Relaxed structures: P63/mmc Zr(0001) on C2/m In2Si2O7(110)

12 cells of Zr(0001) on 4 of In2Si2O7(110), with [11-20] along [001]; the film is strained by −2.9% and −4.0% in the plane and +2.5% along its normal. The learned potential PET-MAD placed the film on the substrate, for up to three pairs of terminations. DFT then relaxed up to 6 Å on each side of the interface, with the rest of the substrate held and the rest of the film rigid, and the same atoms of each slab alone.

The interface (In32O112Si32Zr60), relaxed in r2SCAN+rVV10:
236
Lattice="-9.4083 0 0 -3.2356 -10.7839 0 0 0 46.08" pbc="T T F"
O -8.358 -8.148 7.025
O -3.654 -8.148 7.025
O -9.093 -2.756 7.025
O -4.389 -2.756 7.025
O -9.998 -10.407 7.247
O -5.294 -10.407 7.247
O -10.733 -5.015 7.247
O -6.028 -5.015 7.247
In -6.969 -6.784 7.711
In -2.265 -6.784 7.711
In -7.703 -1.392 7.711
In -2.999 -1.392 7.711
Si -9.255 -9.142 7.964
Si -4.551 -9.142 7.964
Si -9.989 -3.75 7.964
Si -5.285 -3.75 7.964
O -10.356 -8.143 8.718
O -5.652 -8.143 8.718
O -6.386 -2.751 8.718
O -1.682 -2.751 8.718
O -8.292 -9.728 9.146
O -3.588 -9.728 9.146
O -9.026 -4.336 9.146
O -4.322 -4.336 9.146
O -7.629 -6.52 9.671
O -2.924 -6.52 9.671
O -8.363 -1.128 9.671
O -3.659 -1.128 9.671
Si -12.474 -10.703 10.326
Si -7.77 -10.703 10.326
Si -8.504 -5.311 10.326
Si -3.8 -5.311 10.326
In -10.878 -7.795 10.783
In -6.174 -7.795 10.783
In -6.908 -2.403 10.783
In -2.204 -2.403 10.783
O -9.773 -5.959 11.112
O -5.069 -5.959 11.112
O -5.803 -0.567 11.112
O -1.099 -0.567 11.112
O -11.577 -9.734 11.286
O -6.873 -9.734 11.286
O -7.608 -4.342 11.286
O -2.903 -4.342 11.286
O -9.458 -8.551 12.336
O -4.754 -8.551 12.336
O -7.341 -6.871 12.343
O -2.637 -6.871 12.343
O -10.192 -3.159 12.336
O -5.488 -3.159 12.336
O -8.075 -1.479 12.343
O -3.371 -1.479 12.343
In -10.143 -10.509 12.771
In -5.438 -10.509 12.771
In -10.877 -5.117 12.771
In -6.173 -5.117 12.771
Si -8.536 -7.532 13.222
Si -3.831 -7.532 13.222
Si -9.27 -2.14 13.222
Si -4.566 -2.14 13.222
O -9.458 -6.399 13.954
O -4.754 -6.399 13.954
O -5.488 -1.007 13.954
O -0.784 -1.007 13.954
O -7.79 -8.39 14.363
O -3.086 -8.39 14.363
O -8.525 -2.998 14.363
O -3.821 -2.998 14.363
O -10.827 -10.382 14.773
O -6.123 -10.382 14.773
O -6.857 -4.99 14.773
O -2.153 -4.99 14.773
Si -11.75 -9.249 15.505
Si -7.045 -9.249 15.505
Si -7.78 -3.857 15.505
Si -3.076 -3.857 15.505
In -10.143 -6.272 15.956
In -5.438 -6.272 15.956
In -6.173 -0.88 15.956
In -1.468 -0.88 15.956
O -8.24 -9.909 16.384
O -3.536 -9.909 16.384
O -10.827 -8.23 16.39
O -6.123 -8.23 16.39
O -8.974 -4.517 16.384
O -4.27 -4.517 16.384
O -6.857 -2.838 16.39
O -2.153 -2.838 16.39
O -10.577 -10.764 17.522
O -5.873 -10.764 17.522
O -8.724 -7.051 17.516
O -4.019 -7.051 17.516
O -6.607 -5.372 17.522
O -1.903 -5.372 17.522
O -9.458 -1.66 17.516
O -4.754 -1.66 17.516
In -9.408 -9.01 17.951
In -4.704 -9.01 17.951
In -10.143 -3.618 17.951
In -5.438 -3.618 17.951
Si -7.801 -6.033 18.401
Si -3.097 -6.033 18.401
Si -8.536 -0.641 18.401
Si -3.831 -0.641 18.401
O -7.989 -10.291 19.133
O -3.285 -10.291 19.133
O -8.723 -4.899 19.133
O -4.019 -4.899 19.133
O -7.056 -6.891 19.543
O -2.352 -6.891 19.543
O -7.79 -1.499 19.543
O -3.086 -1.499 19.543
O -10.093 -8.883 19.952
O -5.389 -8.883 19.952
O -6.123 -3.491 19.952
O -1.419 -3.491 19.952
Si -11.015 -7.749 20.685
Si -6.311 -7.749 20.685
Si -7.045 -2.357 20.685
Si -2.341 -2.357 20.685
In -8.674 -10.165 21.135
In -3.97 -10.165 21.135
In -9.408 -4.773 21.135
In -4.704 -4.773 21.135
O -7.506 -8.41 21.564
O -2.801 -8.41 21.564
O -10.093 -6.731 21.57
O -5.389 -6.731 21.57
O -8.24 -3.018 21.564
O -3.536 -3.018 21.564
O -6.123 -1.339 21.57
O -1.419 -1.339 21.57
O -9.8 -9.301 22.738
O -8.011 -5.527 22.718
O -3.28 -5.539 22.678
O -10.556 -3.904 22.729
O -4.037 -0.148 22.72
O -5.094 -9.34 22.806
O -5.853 -3.932 22.774
O -8.634 -0.158 22.972
In -8.696 -7.491 23.098
In -3.95 -7.508 23.094
In -9.402 -2.113 23.109
In -4.779 -2.096 23.133
Si -6.388 -9.901 23.627
Si -7.106 -4.517 23.631
Si -2.412 -4.478 23.56
Si -10.935 -9.858 23.77
O -3.358 -3.313 24.204
O -7.293 -8.703 24.278
O -11.835 -8.579 24.257
O -7.993 -3.302 24.262
O -1.814 -5.279 24.849
O -5.849 -10.781 24.903
O -6.515 -5.414 24.858
O -9.974 -10.444 25.029
O -9.527 -7.281 25.049
O -0.888 -2.007 25.029
O -4.676 -7.261 25.066
O -5.533 -1.953 25.184
Si -1.354 -0.611 25.703
Si -10.153 -5.997 25.809
Si -5.512 -6.14 25.877
O -3.305 -10.479 25.954
Si -6.179 -0.776 26.113
In -8.182 -8.641 26.243
In -3.769 -3.03 26.243
In -3.15 -8.337 26.252
In -8.645 -3.044 26.288
O -8.904 -5.168 26.392
O -4.549 -5.081 26.66
O -6.317 -6.701 27.208
O -10.977 -6.128 27.249
O -4.934 -0.426 27.192
O -1.832 -0.778 27.28
O -7.36 -0.71 27.298
Zr -3.168 -10.517 28.239
Zr -3.183 -5.071 28.512
Zr -6.189 -4.884 28.526
Zr -6.353 -10.358 28.579
Zr -9.4 -5.057 28.566
Zr -1.59 -2.399 28.699
Zr -9.464 -10.261 28.811
Zr -4.809 -7.754 28.823
Zr -11.072 -7.713 28.758
Zr -7.788 -7.516 28.834
Zr -7.718 -2.27 28.878
Zr -4.711 -2.158 28.891
Zr -4.717 -9.583 31.145
Zr -11.133 -9.543 31.188
Zr -7.807 -9.484 31.227
Zr -7.828 -4.193 31.202
Zr -1.58 -4.16 31.2
Zr -4.682 -4.115 31.194
Zr -9.405 -1.42 31.211
Zr -9.467 -6.872 31.303
Zr -6.275 -6.756 31.333
Zr -3.159 -6.782 31.297
Zr -3.083 -1.394 31.3
Zr -6.226 -1.38 31.434
Zr -9.444 -10.388 33.953
Zr -6.308 -10.388 33.953
Zr -3.172 -10.388 33.953
Zr -10.987 -7.692 33.953
Zr -7.851 -7.692 33.953
Zr -4.715 -7.692 33.953
Zr -9.394 -4.996 33.953
Zr -6.258 -4.996 33.953
Zr -3.122 -4.996 33.953
Zr -7.802 -2.3 33.953
Zr -4.665 -2.3 33.953
Zr -1.529 -2.3 33.953
Zr -11.015 -9.508 36.602
Zr -7.879 -9.508 36.602
Zr -4.743 -9.508 36.602
Zr -9.422 -6.812 36.602
Zr -6.287 -6.812 36.602
Zr -3.15 -6.812 36.602
Zr -7.83 -4.116 36.602
Zr -4.694 -4.116 36.602
Zr -1.557 -4.116 36.602
Zr -9.373 -1.42 36.602
Zr -6.237 -1.42 36.602
Zr -3.101 -1.42 36.602
Zr -9.404 -10.382 39.074
Zr -6.268 -10.382 39.074
Zr -3.132 -10.382 39.074
Zr -10.947 -7.686 39.074
Zr -7.811 -7.686 39.074
Zr -4.675 -7.686 39.074
Zr -9.355 -4.99 39.074
Zr -6.218 -4.99 39.074
Zr -3.082 -4.99 39.074
Zr -7.762 -2.294 39.074
Zr -4.626 -2.294 39.074
Zr -1.49 -2.294 39.074

The strained slab of P63/mmc Zr(0001) alone (Zr60), relaxed in r2SCAN+rVV10:
60
Lattice="-9.4083 0 0 -3.2356 -10.7839 0 0 0 24" pbc="T T F"
Zr -3.216 -10.343 7.053
Zr -7.877 -7.647 7.124
Zr -9.435 -4.954 7.143
Zr -3.149 -4.931 7.147
Zr -4.689 -2.264 7.136
Zr -1.54 -2.248 7.144
Zr -9.5 -10.349 7.179
Zr -6.323 -10.325 7.171
Zr -11.022 -7.676 7.162
Zr -4.725 -7.663 7.152
Zr -6.289 -4.954 7.165
Zr -7.818 -2.262 7.16
Zr -11.097 -9.489 9.619
Zr -7.935 -9.461 9.622
Zr -4.768 -9.478 9.627
Zr -9.466 -6.78 9.613
Zr -6.332 -6.789 9.617
Zr -3.193 -6.75 9.617
Zr -7.889 -4.09 9.622
Zr -4.747 -4.081 9.629
Zr -1.601 -4.071 9.632
Zr -9.41 -1.358 9.603
Zr -6.262 -1.39 9.633
Zr -3.145 -1.384 9.606
Zr -9.423 -10.361 12.304
Zr -6.287 -10.361 12.304
Zr -3.151 -10.361 12.304
Zr -10.967 -7.665 12.304
Zr -7.83 -7.665 12.304
Zr -4.694 -7.665 12.304
Zr -9.374 -4.969 12.304
Zr -6.237 -4.969 12.304
Zr -3.101 -4.969 12.304
Zr -7.781 -2.273 12.304
Zr -4.645 -2.273 12.304
Zr -1.509 -2.273 12.304
Zr -10.995 -9.481 14.953
Zr -7.859 -9.481 14.953
Zr -4.723 -9.481 14.953
Zr -9.402 -6.785 14.953
Zr -6.266 -6.785 14.953
Zr -3.13 -6.785 14.953
Zr -7.809 -4.09 14.953
Zr -4.673 -4.09 14.953
Zr -1.537 -4.09 14.953
Zr -9.352 -1.393 14.953
Zr -6.216 -1.393 14.953
Zr -3.08 -1.393 14.953
Zr -9.384 -10.355 17.425
Zr -6.248 -10.355 17.425
Zr -3.111 -10.355 17.425
Zr -10.927 -7.659 17.425
Zr -7.791 -7.659 17.425
Zr -4.655 -7.659 17.425
Zr -9.334 -4.963 17.425
Zr -6.198 -4.963 17.425
Zr -3.062 -4.963 17.425
Zr -7.741 -2.267 17.425
Zr -4.605 -2.267 17.425
Zr -1.469 -2.267 17.425
